Relaxed structures from a DFT study of the N vacancy at the threading mixed (a+c) dislocation in AlN (P63mc)

They can include metastable forms and reference structures, such as a clean host or a free molecule. Learned potentials proposed many of the starting structures, and made any amorphous part.

The defect in the dipole's cell (Al336N335, charge +1), relaxed in r2SCAN:
671
Lattice="18.421 -18.8895 1.8583 18.7425 18.8895 -2.6399 0 0 9.9566" pbc="T T T"
N 22.886 11.661 -1.557
N 16.701 11.742 -1.478
Al 27.481 7.252 -1.41
N 19.823 11.7 -1.436
N 15.285 14.505 -1.377
Al 25.931 9.867 -1.276
N 18.45 14.422 -1.262
N 21.542 14.38 -1.294
Al 24.431 7.218 -1.081
Al 13.501 9.934 -1.143
Al 26.068 4.59 -1.036
Al 15.114 7.198 -0.996
Al 22.869 9.879 -1.007
Al 24.452 12.529 -1.03
N 20.365 17.099 -0.99
N 17.274 17.155 -0.987
Al 18.261 7.213 -0.884
Al 21.366 7.205 -0.911
Al 16.653 9.918 -0.944
Al 19.782 9.897 -0.897
Al 15.135 12.653 -0.939
Al 16.841 4.511 -0.794
Al 19.964 4.518 -0.764
Al 23.04 4.524 -0.834
Al 18.292 12.601 -0.805
Al 21.397 12.574 -0.833
Al 34.477 0.966 -0.656
Al 24.857 1.855 -0.654
Al 27.885 2.04 -0.73
Al 31.427 1.188 -0.644
Al 18.693 1.816 -0.571
Al 21.781 1.819 -0.589
Al 16.938 15.332 -0.618
Al 20.052 15.284 -0.59
Al 29.548 -0.478 -0.5
Al 23.6 -0.878 -0.359
Al 26.658 -0.793 -0.347
N 31.833 4.639 -0.325
Al 18.88 18.006 -0.29
Al 25.469 -3.565 -0.081
Al 9.437 0.451 -0.074
Al 33.399 3.684 -0.099
N 30.391 -4.29 0.008
Al 6.541 0.776 0.048
N 7.089 4.412 -0.015
Al 3.479 0.865 0.052
Al 27.197 -6.254 0.209
Al 13.182 -3.681 0.231
Al 28.66 -3.48 0.157
N 28.988 4.633 0.344
N 8.837 7.098 0.31
Al 5.422 3.534 0.384
N 10.374 4.266 0.483
N 27.438 7.254 0.466
N 10.411 9.915 0.472
Al 30.363 -6.143 0.566
N 8.714 -4.661 0.623
Al 8.616 3.429 0.601
N 25.894 9.886 0.607
Al 11.768 -6.367 0.703
Al 7.194 6.203 0.704
N 11.968 7.111 0.661
N 7.167 -7.268 0.782
Al 30.545 3.832 0.76
N 26.058 4.561 0.844
N 24.415 7.214 0.806
N 13.522 9.94 0.773
N 32.601 -1.582 0.863
Al 29.016 6.41 0.883
N 15.13 7.188 0.917
N 22.847 9.891 0.885
N 24.405 12.564 0.857
Al 10.256 -9.011 0.971
Al 10.269 -3.869 0.99
N 13.685 4.406 0.968
Al 10.364 6.118 1.049
N 18.272 7.207 1.02
N 21.367 7.201 0.985
Al 27.468 9.017 1.033
N 16.663 9.923 0.963
N 19.776 9.906 1.002
N 15.151 12.67 0.97
Al 32.215 -3.413 1.081
N 27.945 1.953 1.141
N 16.863 4.491 1.114
N 19.984 4.503 1.137
N 23.053 4.508 1.058
N 18.279 12.621 1.098
N 21.365 12.599 1.063
Al 8.74 -6.408 1.194
N 5.809 -4.571 1.155
N 31.412 1.389 1.233
N 24.891 1.823 1.248
Al 11.941 8.965 1.206
N 34.472 1.034 1.253
N 12.507 1.605 1.331
N 15.617 1.757 1.319
N 18.718 1.797 1.332
N 21.809 1.8 1.313
Al 25.98 6.354 1.31
N 20.002 15.319 1.31
N 16.898 15.357 1.287
N 29.549 -0.533 1.365
Al 27.613 3.743 1.408
Al 13.56 6.252 1.423
Al 24.404 8.992 1.366
Al 13.522 11.773 1.369
N 7.785 -1.966 1.491
N 20.543 -0.911 1.546
N 23.627 -0.901 1.542
N 26.683 -0.832 1.548
Al 12.167 3.433 1.545
Al 22.927 6.309 1.547
Al 15.079 9.016 1.464
Al 22.903 11.657 1.532
N 4.708 -1.834 1.594
N 11.32 -1.335 1.63
N 14.361 -0.999 1.636
N 17.453 -0.922 1.575
Al 34.238 -0.807 1.586
Al 16.718 6.31 1.601
Al 19.841 6.311 1.637
Al 18.221 9.011 1.581
Al 21.329 8.992 1.551
Al 16.69 11.723 1.591
Al 19.822 11.688 1.643
N 18.834 18.048 1.609
N 22.312 -14.39 1.708
N 19.189 -14.343 1.72
Al 7.373 -3.747 1.718
Al 31.317 -0.524 1.745
Al 15.329 3.578 1.722
Al 24.616 3.635 1.654
Al 15.258 14.451 1.683
N 19.258 -3.617 1.763
N 22.361 -3.619 1.751
N 25.494 -3.589 1.828
N 9.412 0.482 1.789
Al 18.459 3.61 1.782
Al 21.555 3.611 1.762
N 33.373 3.783 1.771
Al 18.43 14.391 1.812
Al 21.529 14.358 1.789
Al 18.821 -17.986 1.932
N 16.126 -14.283 1.874
N 20.926 -11.688 1.871
N 24.078 -11.737 1.934
N 22.552 -9.02 1.941
N 20.948 -6.318 1.885
N 24.076 -6.32 1.932
N 16.184 -3.637 1.867
N 6.55 0.816 1.938
Al 26.483 1.002 1.919
Al 29.57 1.353 1.929
N 17.825 -11.65 1.965
N 19.431 -8.994 1.959
N 17.849 -6.31 1.964
Al 4.379 -3.643 1.968
Al 14.135 0.83 2.012
N 3.496 0.895 1.951
Al 17.209 0.894 1.997
Al 20.297 0.904 1.987
Al 23.388 0.918 1.959
Al 33.027 2.001 2.046
N 16.341 -8.984 2.127
N 25.699 -9.027 2.069
N 27.226 -6.26 2.118
N 13.157 -3.76 2.099
N 28.672 -3.465 2.051
Al 17.267 17.113 2.092
Al 20.345 17.07 2.087
Al 20.72 -15.3 2.206
N 14.756 -11.62 2.237
N 14.782 -6.342 2.182
Al 19.032 -1.804 2.218
Al 22.118 -1.802 2.202
Al 25.208 -1.764 2.228
Al 28.299 -1.631 2.232
Al 11.173 0.52 2.176
Al 17.649 -15.266 2.284
Al 15.957 -1.826 2.286
Al 9.482 -1.486 2.329
Al 6.33 -1.019 2.271
Al 3.223 -0.926 2.323
N 5.444 3.571 2.292
Al 19.368 -12.584 2.445
Al 22.47 -12.62 2.424
N 13.267 -8.974 2.441
Al 20.827 -4.508 2.388
Al 23.948 -4.499 2.42
Al 12.903 -1.969 2.393
Al 20.985 -9.904 2.513
Al 19.411 -7.2 2.528
Al 22.514 -7.212 2.505
N 30.41 -6.138 2.487
Al 17.75 -4.507 2.457
N 8.628 3.433 2.49
N 30.419 3.727 2.54
Al 16.312 -12.543 2.632
Al 17.901 -9.881 2.615
Al 24.107 -9.933 2.563
Al 25.654 -7.199 2.617
N 11.717 -6.342 2.582
Al 27.124 -4.419 2.578
Al 8.185 1.589 2.646
Al 5.099 1.74 2.649
Al 2.014 1.798 2.649
N 7.223 6.223 2.614
N 11.722 -11.6 2.657
Al 16.349 -7.203 2.69
Al 14.724 -4.55 2.652
Al 27.249 -9.952 2.761
N 10.143 -3.662 2.762
Al 31.971 4.635 2.796
N 28.954 6.387 2.758
Al 14.838 -9.857 2.871
N 10.206 -8.994 2.851
Al 28.805 -7.127 2.88
N 27.421 8.995 2.917
Al 13.285 -12.497 3.021
Al 13.298 -7.205 3.005
N 32.165 -3.427 2.964
Al 7.095 4.371 3.047
N 10.42 6.121 2.971
N 8.686 -6.361 3.073
Al 11.704 -4.551 3.096
Al 30.445 -4.31 3.087
N 11.975 8.956 3.123
N 25.931 6.318 3.196
Al 11.789 -9.849 3.258
N 27.526 3.668 3.272
N 13.588 6.238 3.334
N 24.369 8.973 3.255
N 13.545 11.783 3.285
Al 10.262 -7.242 3.442
N 12.147 3.445 3.437
Al 29.067 4.655 3.423
N 22.891 6.282 3.442
Al 8.808 7.083 3.37
N 15.096 9.015 3.374
N 21.311 8.984 3.447
N 22.886 11.662 3.422
N 34.209 -0.769 3.481
N 24.56 3.592 3.546
N 16.715 6.297 3.506
N 19.819 6.293 3.538
N 18.219 9.01 3.484
Al 10.384 9.904 3.534
N 16.702 11.742 3.5
N 19.823 11.7 3.542
N 7.275 -3.664 3.584
N 31.326 -0.516 3.601
N 15.309 3.557 3.629
Al 10.424 4.292 3.57
Al 27.477 7.258 3.565
N 15.281 14.504 3.599
Al 8.83 -4.621 3.74
N 18.428 3.585 3.686
N 21.513 3.578 3.661
Al 11.951 7.119 3.721
Al 25.93 9.869 3.701
N 18.448 14.422 3.717
N 21.541 14.381 3.685
N 18.833 -17.95 3.834
N 26.461 0.961 3.826
N 29.54 1.295 3.815
Al 13.501 9.933 3.835
Al 7.214 -7.251 3.879
N 4.311 -3.599 3.86
N 14.109 0.797 3.908
N 17.177 0.862 3.897
N 20.26 0.871 3.888
N 23.353 0.881 3.863
N 33.004 2.055 3.932
Al 26.065 4.59 3.938
Al 24.43 7.218 3.896
Al 24.452 12.529 3.948
Al 32.633 -1.669 3.974
Al 13.662 4.448 4.029
Al 15.115 7.198 3.982
Al 16.653 9.918 4.034
Al 22.868 9.879 3.971
Al 15.135 12.652 4.038
N 20.362 17.099 3.989
N 17.264 17.153 3.995
N 20.736 -15.272 4.108
N 18.997 -1.836 4.118
N 22.092 -1.831 4.104
N 25.2 -1.794 4.134
N 11.155 0.551 4.051
Al 23.039 4.524 4.144
Al 18.261 7.213 4.094
Al 21.366 7.205 4.067
Al 19.782 9.897 4.081
Al 21.396 12.574 4.145
N 17.653 -15.23 4.179
N 15.919 -1.863 4.182
N 28.293 -1.68 4.154
N 9.426 -1.385 4.233
N 6.272 -0.966 4.174
N 3.168 -0.881 4.224
Al 27.926 2.035 4.245
Al 16.842 4.511 4.185
Al 19.964 4.518 4.215
Al 18.292 12.601 4.174
N 19.368 -12.562 4.342
N 22.483 -12.596 4.326
Al 5.823 -4.593 4.252
N 20.804 -4.527 4.289
N 23.942 -4.515 4.329
N 12.886 -2.022 4.272
Al 34.478 0.971 4.325
Al 31.388 1.25 4.327
Al 24.865 1.857 4.33
N 20.981 -9.894 4.414
N 19.39 -7.206 4.424
N 22.51 -7.216 4.409
N 17.712 -4.532 4.351
Al 29.64 -0.521 4.449
Al 12.507 1.671 4.401
Al 15.6 1.789 4.393
Al 18.694 1.816 4.408
Al 21.784 1.819 4.39
Al 16.933 15.329 4.361
Al 20.051 15.284 4.388
N 16.298 -12.513 4.518
N 17.882 -9.871 4.507
N 24.12 -9.925 4.471
N 25.668 -7.207 4.53
N 14.665 -4.584 4.536
N 27.136 -4.444 4.495
N 8.134 1.651 4.537
N 1.966 1.841 4.549
N 5.056 1.786 4.549
Al 17.355 -17.042 4.562
N 16.309 -7.212 4.579
Al 7.733 -2.042 4.59
Al 20.523 -0.891 4.623
Al 23.61 -0.877 4.619
Al 26.689 -0.793 4.618
N 27.277 -9.958 4.678
Al 4.68 -1.868 4.671
Al 11.292 -1.213 4.725
Al 14.347 -0.955 4.712
Al 17.436 -0.897 4.652
N 31.925 4.741 4.652
Al 18.873 18.005 4.689
Al 19.237 -14.374 4.801
Al 22.338 -14.419 4.781
N 14.804 -9.853 4.755
N 28.838 -7.14 4.799
Al 19.245 -3.597 4.841
Al 22.342 -3.6 4.825
N 13.251 -12.487 4.896
Al 20.946 -11.7 4.949
N 13.243 -7.229 4.889
Al 25.475 -3.566 4.896
Al 9.437 0.45 4.904
Al 33.422 3.706 4.88
Al 16.208 -14.309 4.969
Al 24.075 -11.751 5.003
Al 19.446 -8.988 5.041
Al 22.549 -9.017 5.016
Al 17.857 -6.293 5.047
Al 20.942 -6.304 4.962
Al 24.059 -6.306 5.004
N 11.622 -4.628 4.966
N 30.404 -4.293 4.981
Al 16.183 -3.607 4.951
Al 6.542 0.775 5.027
Al 3.48 0.864 5.031
N 7.09 4.412 4.963
Al 17.871 -11.658 5.052
N 11.743 -9.866 5.139
Al 25.68 -9.031 5.136
Al 28.672 -3.478 5.121
Al 16.376 -8.972 5.214
Al 27.199 -6.253 5.185
Al 13.183 -3.68 5.209
Al 14.828 -11.617 5.323
N 10.204 -7.271 5.322
Al 14.806 -6.316 5.276
N 28.951 4.715 5.284
N 8.837 7.097 5.288
Al 5.424 3.534 5.363
N 27.424 7.28 5.446
Al 13.316 -8.974 5.535
Al 30.364 -6.144 5.543
N 10.375 4.265 5.462
N 10.411 9.914 5.45
N 8.713 -4.66 5.601
Al 8.617 3.429 5.579
Al 30.559 4.07 5.618
N 11.968 7.111 5.639
N 25.888 9.896 5.586
Al 11.768 -6.365 5.68
Al 7.195 6.203 5.683
Al 11.788 -11.607 5.754
N 7.166 -7.267 5.76
N 26.051 4.574 5.818
N 24.409 7.22 5.783
N 13.523 9.939 5.752
N 24.402 12.568 5.835
Al 10.254 -9.008 5.946
N 32.575 -1.594 5.878
N 13.685 4.405 5.947
Al 29.003 6.464 5.859
N 15.13 7.187 5.895
N 16.663 9.922 5.942
N 22.844 9.894 5.863
N 15.152 12.668 5.948
Al 10.269 -3.868 5.966
N 23.055 4.508 6.037
Al 10.364 6.117 6.027
N 18.272 7.206 5.998
N 21.366 7.202 5.963
Al 27.462 9.036 6.014
N 19.775 9.906 5.98
N 21.363 12.6 6.041
N 5.809 -4.57 6.133
Al 32.198 -3.427 6.059
N 28.04 1.987 6.137
N 16.864 4.491 6.093
N 19.985 4.503 6.115
N 18.279 12.621 6.076
Al 8.74 -6.407 6.171
N 34.475 1.015 6.225
N 31.353 1.309 6.236
N 24.923 1.827 6.229
Al 11.941 8.964 6.184
N 12.507 1.606 6.309
N 15.619 1.758 6.297
N 18.722 1.797 6.311
N 21.821 1.8 6.292
Al 25.974 6.366 6.287
Al 24.401 8.997 6.345
Al 13.523 11.771 6.347
N 20.001 15.319 6.289
N 16.894 15.355 6.265
Al 27.613 3.783 6.363
Al 13.56 6.251 6.402
Al 15.079 9.015 6.442
N 17.306 -17 6.46
N 7.784 -1.966 6.47
N 20.552 -0.909 6.524
N 23.651 -0.896 6.519
N 26.762 -0.82 6.516
Al 12.168 3.433 6.524
Al 22.926 6.31 6.525
Al 21.328 8.993 6.529
Al 22.901 11.659 6.51
N 4.707 -1.834 6.572
N 11.321 -1.334 6.608
N 14.363 -0.998 6.614
N 17.457 -0.921 6.553
Al 34.21 -0.817 6.566
Al 24.62 3.638 6.633
Al 16.718 6.31 6.579
Al 19.841 6.311 6.616
Al 18.221 9.011 6.56
Al 16.69 11.722 6.57
Al 19.821 11.689 6.621
N 18.825 18.047 6.587
N 22.314 -14.39 6.686
N 19.197 -14.341 6.698
Al 7.373 -3.746 6.697
N 19.261 -3.614 6.741
N 22.367 -3.615 6.729
Al 31.121 -0.572 6.672
Al 15.33 3.578 6.7
Al 21.558 3.611 6.74
N 33.362 3.744 6.749
Al 15.258 14.448 6.663
N 20.93 -11.687 6.85
N 16.186 -3.634 6.844
N 25.508 -3.58 6.806
N 9.412 0.483 6.767
Al 18.46 3.61 6.76
Al 18.429 14.392 6.79
Al 21.528 14.359 6.768
Al 18.823 -17.985 6.911
N 16.15 -14.27 6.855
N 24.079 -11.737 6.913
N 17.836 -11.644 6.944
N 19.435 -8.99 6.938
N 22.555 -9.017 6.92
N 17.853 -6.306 6.941
N 20.951 -6.315 6.863
N 24.08 -6.315 6.91
Al 4.378 -3.643 6.947
N 6.549 0.816 6.916
N 3.495 0.895 6.929
Al 23.407 0.923 6.935
Al 26.548 1.023 6.884
N 25.699 -9.028 7.047
N 28.69 -3.494 7.023
Al 14.136 0.831 6.99
Al 17.212 0.895 6.975
Al 20.304 0.905 6.964
Al 33.02 1.95 6.994
N 16.351 -8.972 7.103
N 27.227 -6.264 7.096
N 13.158 -3.758 7.077
Al 29.74 1.931 7.067
Al 17.251 17.114 7.064
Al 20.339 17.071 7.064
Al 20.724 -15.301 7.185
N 14.784 -11.586 7.209
N 14.785 -6.338 7.16
Al 19.037 -1.802 7.196
Al 22.131 -1.797 7.178
Al 25.237 -1.751 7.2
Al 28.305 -1.69 7.233
Al 6.33 -1.019 7.249
Al 11.173 0.52 7.154
Al 17.659 -15.264 7.264
Al 15.959 -1.824 7.264
Al 9.482 -1.487 7.307
Al 3.221 -0.927 7.302
N 5.443 3.571 7.27
Al 19.373 -12.583 7.424
Al 22.472 -12.62 7.402
N 13.273 -8.964 7.419
Al 17.753 -4.503 7.435
Al 20.831 -4.504 7.366
Al 23.954 -4.492 7.397
Al 12.905 -1.967 7.371
N 30.388 3.706 7.385
Al 20.987 -9.902 7.492
Al 24.108 -9.933 7.541
Al 19.414 -7.197 7.506
Al 22.517 -7.209 7.483
N 30.41 -6.143 7.465
N 8.628 3.433 7.469
Al 16.323 -12.533 7.608
N 11.733 -11.578 7.638
Al 17.905 -9.876 7.593
Al 25.654 -7.2 7.595
N 11.718 -6.338 7.56
Al 14.726 -4.547 7.63
Al 27.123 -4.429 7.558
Al 8.185 1.589 7.624
Al 5.099 1.74 7.628
Al 2.012 1.797 7.627
N 7.222 6.223 7.592
Al 27.249 -9.952 7.74
Al 16.353 -7.195 7.669
N 10.143 -3.658 7.739
N 28.961 6.368 7.741
Al 14.851 -9.836 7.849
N 10.204 -8.985 7.828
Al 31.972 4.582 7.775
Al 28.805 -7.131 7.859
N 32.158 -3.447 7.946
N 10.42 6.121 7.95
N 27.423 8.991 7.897
Al 13.322 -12.428 8.004
Al 13.301 -7.197 7.983
Al 7.094 4.371 8.026
N 8.685 -6.356 8.051
Al 11.704 -4.547 8.074
Al 30.443 -4.322 8.074
N 11.975 8.956 8.101
Al 11.792 -9.83 8.235
N 27.536 3.679 8.238
N 25.932 6.317 8.173
N 24.369 8.973 8.234
N 13.587 6.238 8.312
Al 8.808 7.083 8.349
N 13.545 11.785 8.264
Al 10.262 -7.235 8.421
N 12.147 3.445 8.415
Al 29.079 4.651 8.445
N 22.892 6.282 8.42
N 15.095 9.015 8.353
N 21.311 8.984 8.425
N 34.181 -0.774 8.458
N 24.563 3.593 8.524
Al 10.424 4.292 8.548
N 16.715 6.297 8.485
N 19.819 6.293 8.516
N 18.219 9.011 8.463
Al 10.383 9.904 8.513
N 7.274 -3.663 8.563
N 31.21 -0.567 8.555
N 15.308 3.557 8.607
N 21.513 3.578 8.639
Al 8.83 -4.618 8.719
N 18.428 3.585 8.664
Al 11.951 7.119 8.699
N 18.832 -17.953 8.812
N 4.31 -3.597 8.839
N 23.347 0.88 8.836
N 26.45 0.957 8.783
N 29.561 1.372 8.825
Al 7.211 -7.244 8.858
Al 32.585 -1.676 8.9
N 14.109 0.796 8.886
N 17.175 0.861 8.875
N 20.258 0.871 8.865
N 33.002 2.025 8.876
N 11.154 0.551 9.03
Al 13.661 4.448 9.008
N 20.734 -15.273 9.088
N 18.994 -1.837 9.095
N 22.087 -1.832 9.08
N 25.184 -1.794 9.1
N 28.248 -1.683 9.101
N 17.65 -15.236 9.159
Al 5.822 -4.591 9.231
N 15.918 -1.864 9.161
N 9.425 -1.384 9.211
N 6.271 -0.966 9.152
N 3.164 -0.881 9.202
N 19.365 -12.565 9.321
N 22.482 -12.596 9.305
N 17.71 -4.534 9.33
N 20.802 -4.528 9.267
N 23.94 -4.515 9.305
N 12.885 -2.023 9.25
N 20.98 -9.895 9.392
N 24.119 -9.925 9.449
N 19.388 -7.208 9.403
N 22.509 -7.217 9.387
Al 12.507 1.671 9.379
Al 15.599 1.788 9.371
Al 17.351 -17.05 9.539
N 16.289 -12.526 9.496
N 17.878 -9.876 9.486
N 25.667 -7.207 9.508
N 14.664 -4.586 9.515
N 27.131 -4.445 9.472
N 8.133 1.651 9.516
N 1.964 1.84 9.527
N 5.055 1.787 9.527
N 16.306 -7.217 9.559
Al 7.732 -2.04 9.568
Al 4.678 -1.866 9.649
Al 17.435 -0.897 9.63
Al 20.519 -0.892 9.6
N 27.277 -9.958 9.656
N 14.798 -9.869 9.738
Al 11.291 -1.213 9.703
Al 14.347 -0.955 9.69
Al 19.233 -14.377 9.78
Al 22.336 -14.42 9.76
N 28.837 -7.14 9.778
Al 19.243 -3.598 9.82
Al 22.339 -3.601 9.803
Al 16.197 -14.326 9.944
N 13.239 -12.527 9.883
Al 20.943 -11.701 9.927
N 13.242 -7.233 9.867
Al 20.94 -6.305 9.94
N 11.621 -4.629 9.944
Al 16.182 -3.609 9.93
Al 24.074 -11.751 9.981
Al 17.864 -11.664 10.03
Al 19.443 -8.991 10.019
Al 22.548 -9.018 9.994
Al 17.855 -6.296 10.026
Al 24.057 -6.307 9.982
N 11.742 -9.875 10.116
Al 25.679 -9.031 10.114
Al 16.371 -8.979 10.195
Al 14.821 -11.637 10.313
N 10.205 -7.274 10.3
Al 14.804 -6.318 10.255
Al 13.314 -8.979 10.515
Al 11.789 -11.614 10.739
N 17.303 -17.004 11.437
